Relaxed structures: Fddd TiSi2(001) on Fm-3m Co2FeAl(111)

3 cells of TiSi2(001) on 4 of Co2FeAl(111), with [310] along [10-1]; the film is strained by −3.0% and −3.5% in the plane and +1.7% along its normal. The learned potential PET-MAD placed the film on the substrate, for up to three pairs of terminations. DFT then relaxed up to 6 Å on each side of the interface, with the rest of the substrate held and the rest of the film rigid, and the same atoms of each slab alone.

The interface (16 Al, 32 Co, 16 Fe, 36 Si and 18 Ti atoms), relaxed in r2SCAN+rVV10:
118
Lattice="7.9814 0 0 -3.9907 6.9121 0 0 0 38.4" pbc="T T F"
Al 1.995 1.152 6.833
Al 5.986 1.152 6.833
Al 0 4.608 6.833
Al 3.991 4.608 6.833
Co 0 2.304 7.648
Co 3.991 2.304 7.648
Co -1.995 5.76 7.648
Co 1.995 5.76 7.648
Fe 0 0 8.463
Fe 3.991 0 8.463
Fe -1.995 3.456 8.463
Fe 1.995 3.456 8.463
Co 1.995 1.152 9.277
Co 5.986 1.152 9.277
Co 0 4.608 9.277
Co 3.991 4.608 9.277
Al 0 2.304 10.092
Al 3.991 2.304 10.092
Al -1.995 5.76 10.092
Al 1.995 5.76 10.092
Co 0 0 10.906
Co 3.991 0 10.906
Co -1.995 3.456 10.906
Co 1.995 3.456 10.906
Fe 1.995 1.152 11.721
Fe 5.986 1.152 11.721
Fe 0 4.608 11.721
Fe 3.991 4.608 11.721
Co 0 2.304 12.536
Co 3.991 2.304 12.536
Co -1.995 5.76 12.536
Co 1.995 5.76 12.536
Al 0 0 13.35
Al 3.991 0 13.35
Al -1.995 3.456 13.35
Al 1.995 3.456 13.35
Co 5.989 1.152 14.146
Co 1.996 1.149 14.174
Co 0 4.608 14.171
Co 3.994 4.609 14.175
Fe 0.003 2.303 15
Fe 3.992 2.304 14.994
Fe -1.994 5.76 14.989
Fe 1.998 5.759 14.995
Co -1.993 3.464 15.823
Co 1.998 3.453 15.76
Co -3.98 6.907 15.824
Co -0.005 6.908 15.809
Al 5.993 1.153 16.505
Al 1.993 1.152 16.602
Al 0.001 4.605 16.588
Al 3.995 4.609 16.596
Co -0.02 2.292 17.54
Co 4.012 2.296 17.488
Co -1.998 5.76 17.52
Co 1.999 5.78 17.494
Fe 2.012 3.458 18.106
Fe -0.004 6.908 18.229
Fe -1.997 3.47 18.269
Fe -3.983 6.903 18.278
Co 5.962 1.153 18.812
Co 2.01 1.18 18.989
Co 0.035 4.602 18.959
Co 3.971 4.592 18.973
Ti -1.964 5.767 20.276
Si 0.557 1.133 20.61
Si 3.469 1.189 20.615
Si 4.689 3.311 20.64
Si -0.715 3.389 20.61
Ti 1.996 3.465 20.627
Si 0.761 5.839 20.618
Si 3.2 5.851 20.631
Ti 5.988 1.152 20.932
Si -1.338 4.637 22.685
Si -2.636 6.897 22.714
Ti 4.006 0.007 22.841
Ti -0.002 2.301 22.805
Si 2.644 2.254 22.823
Si 1.317 4.632 22.802
Ti 3.984 4.602 22.835
Si 5.339 2.406 22.944
Si 2.661 6.825 22.935
Si 5.336 0.031 25.016
Si 1.353 2.33 24.971
Ti 3.978 2.307 25.006
Si 6.649 2.264 25.006
Si -2.64 4.639 24.981
Ti -0.01 4.608 24.971
Si 2.629 4.572 24.986
Ti -3.967 6.904 24.988
Si -1.356 6.878 24.976
Ti 1.996 1.15 27.14
Si 4.639 1.11 27.132
Si -0.645 1.19 27.135
Si 0.648 3.414 27.132
Ti -1.995 3.454 27.14
Si 3.346 3.493 27.135
Si 4.639 5.718 27.132
Si -0.645 5.798 27.135
Ti 1.996 5.758 27.14
Si 0.636 1.13 29.289
Si 3.359 1.173 29.287
Ti 5.986 1.151 29.276
Si 4.627 3.434 29.289
Si -0.632 3.477 29.287
Ti 1.996 3.455 29.276
Si 0.636 5.738 29.289
Ti -1.995 5.759 29.276
Si 3.358 5.781 29.287
Si 1.313 0.049 31.403
Si 2.68 2.255 31.399
Si 5.304 2.353 31.403
Si -1.311 4.559 31.399
Si 1.313 4.657 31.403
Si 2.68 6.863 31.399
Ti 0 2.303 31.499
Ti 3.991 4.607 31.499
Ti 0 6.911 31.499

The strained slab of Fddd TiSi2(001) alone (36 Si and 18 Ti atoms), relaxed in r2SCAN+rVV10:
54
Lattice="7.9814 0 0 -3.9907 6.9121 0 0 0 24" pbc="T T F"
Ti 6 1.17 6.531
Ti 2.009 3.474 6.531
Ti -1.981 5.778 6.531
Si 0.669 1.161 6.606
Si 3.351 1.179 6.605
Si -0.64 3.484 6.605
Si 4.66 3.465 6.606
Si 0.669 5.769 6.606
Si 3.351 5.787 6.605
Ti 4.005 0.018 8.77
Si 1.365 0.059 8.755
Ti 0.014 2.322 8.77
Si 2.654 2.281 8.755
Si 5.356 2.363 8.755
Si -1.337 4.585 8.755
Ti 4.005 4.626 8.77
Si 1.365 4.667 8.755
Si 2.654 6.889 8.755
Ti 0.014 0.018 10.913
Si 5.354 0.056 10.926
Ti 4.005 2.322 10.913
Si 6.646 2.284 10.927
Si 1.364 2.36 10.926
Ti 0.014 4.626 10.913
Si 2.656 4.588 10.927
Si -2.627 4.664 10.926
Si -1.335 6.892 10.927
Si 4.652 1.13 13.063
Si -0.632 1.209 13.066
Ti 2.009 1.17 13.071
Si 0.661 3.434 13.063
Ti -1.982 3.474 13.071
Si 3.358 3.513 13.066
Si 4.652 5.738 13.063
Si -0.632 5.817 13.066
Ti 2.009 5.778 13.071
Si 0.649 1.15 15.22
Si 3.371 1.193 15.217
Ti 5.999 1.171 15.207
Si -0.62 3.497 15.217
Ti 2.008 3.475 15.207
Si 4.639 3.454 15.22
Ti -1.982 5.779 15.207
Si 0.649 5.758 15.22
Si 3.371 5.801 15.217
Si 1.326 0.069 17.333
Si 2.693 2.275 17.329
Si 5.317 2.373 17.333
Si -1.298 4.579 17.329
Si 1.326 4.677 17.333
Si 2.693 6.883 17.329
Ti 4.003 0.018 17.43
Ti 0.013 2.322 17.43
Ti 4.003 4.626 17.43

The interface (16 Al, 32 Co, 16 Fe, 36 Si and 18 Ti atoms), relaxed in r2SCAN+rVV10:
118
Lattice="7.9814 0 0 -3.9907 6.9121 0 0 0 38.4" pbc="T T F"
Co 0 0 6.783
Co 3.991 0 6.783
Co -1.995 3.456 6.783
Co 1.995 3.456 6.783
Al 1.995 1.152 7.597
Al 5.986 1.152 7.597
Al 0 4.608 7.597
Al 3.991 4.608 7.597
Co 0 2.304 8.412
Co 3.991 2.304 8.412
Co -1.995 5.76 8.412
Co 1.995 5.76 8.412
Fe 0 0 9.226
Fe 3.991 0 9.226
Fe -1.995 3.456 9.226
Fe 1.995 3.456 9.226
Co 1.995 1.152 10.041
Co 5.986 1.152 10.041
Co 0 4.608 10.041
Co 3.991 4.608 10.041
Al 0 2.304 10.856
Al 3.991 2.304 10.856
Al -1.995 5.76 10.856
Al 1.995 5.76 10.856
Co 0 0 11.67
Co 3.991 0 11.67
Co -1.995 3.456 11.67
Co 1.995 3.456 11.67
Fe 1.995 1.152 12.485
Fe 5.986 1.152 12.485
Fe 0 4.608 12.485
Fe 3.991 4.608 12.485
Co 0 2.304 13.3
Co 3.991 2.304 13.3
Co -1.995 5.76 13.3
Co 1.995 5.76 13.3
Al 0.002 0 14.089
Al -1.99 3.456 14.104
Al 1.992 3.457 14.102
Al 0.001 6.906 14.11
Co 5.994 1.147 14.938
Co 3.994 4.613 14.942
Co 1.992 1.147 14.953
Co -0.001 4.604 14.962
Fe 3.988 2.302 15.679
Fe 0.007 2.311 15.767
Fe 1.989 5.748 15.754
Fe -1.986 5.756 15.764
Co 0.01 0.002 16.491
Co 1.99 3.454 16.549
Co -1.987 3.463 16.551
Co -0.006 6.9 16.561
Al 6.005 1.141 17.389
Al 4.008 4.63 17.415
Al 1.981 1.125 17.453
Al -0.018 4.607 17.478
Co 4.01 2.297 18.055
Co 1.973 5.726 18.295
Co 0.018 2.317 18.401
Co -1.993 5.766 18.516
Fe 3.885 6.901 18.75
Fe 4.044 0.116 18.889
Fe 2.136 3.401 18.864
Fe 5.906 3.381 18.854
Ti 0.089 4.607 20.466
Si -1.168 2.146 20.621
Ti 4.091 2.304 20.592
Si 2.819 4.732 20.595
Si 1.598 6.9 20.574
Si 1.352 2.309 20.676
Si -2.683 4.725 20.662
Si -1.279 6.847 20.702
Ti 0.144 0.013 21.009
Si 4.745 1.116 22.831
Ti 2.087 1.154 22.838
Ti -1.896 3.452 22.818
Si 0.768 3.477 22.77
Si 3.408 3.471 22.805
Si -0.532 5.766 22.789
Ti 2.113 5.776 22.851
Si -0.563 1.25 22.985
Si -3.231 5.663 22.987
Si 0.761 1.115 25.039
Si 3.455 1.189 24.994
Ti 6.069 1.155 25.043
Si 4.728 3.421 24.996
Si -0.545 3.489 25.005
Ti 2.09 3.458 25.007
Si 0.749 5.727 25.003
Ti -1.869 5.756 25.028
Si 3.434 5.792 25.046
Si 1.451 0.039 27.165
Ti 4.092 -0.001 27.17
Ti 0.101 2.303 27.17
Si 2.744 2.263 27.162
Si 5.442 2.343 27.165
Si -1.246 4.567 27.162
Si 1.451 4.647 27.165
Ti 4.092 4.607 27.17
Si 2.744 6.871 27.162
Ti 0.101 0.001 29.306
Si 5.455 0.023 29.317
Si -1.259 2.284 29.319
Si 1.464 2.327 29.317
Ti 4.092 2.304 29.306
Si -2.527 4.631 29.317
Ti 0.101 4.609 29.306
Si 2.732 4.588 29.319
Si -1.259 6.892 29.319
Si 4.776 1.104 31.429
Si -0.581 1.202 31.432
Si 0.785 3.408 31.429
Si 3.409 3.506 31.432
Si -3.205 5.712 31.429
Si -0.581 5.81 31.432
Ti 2.096 1.152 31.529
Ti -1.895 3.456 31.529
Ti 2.096 5.76 31.529
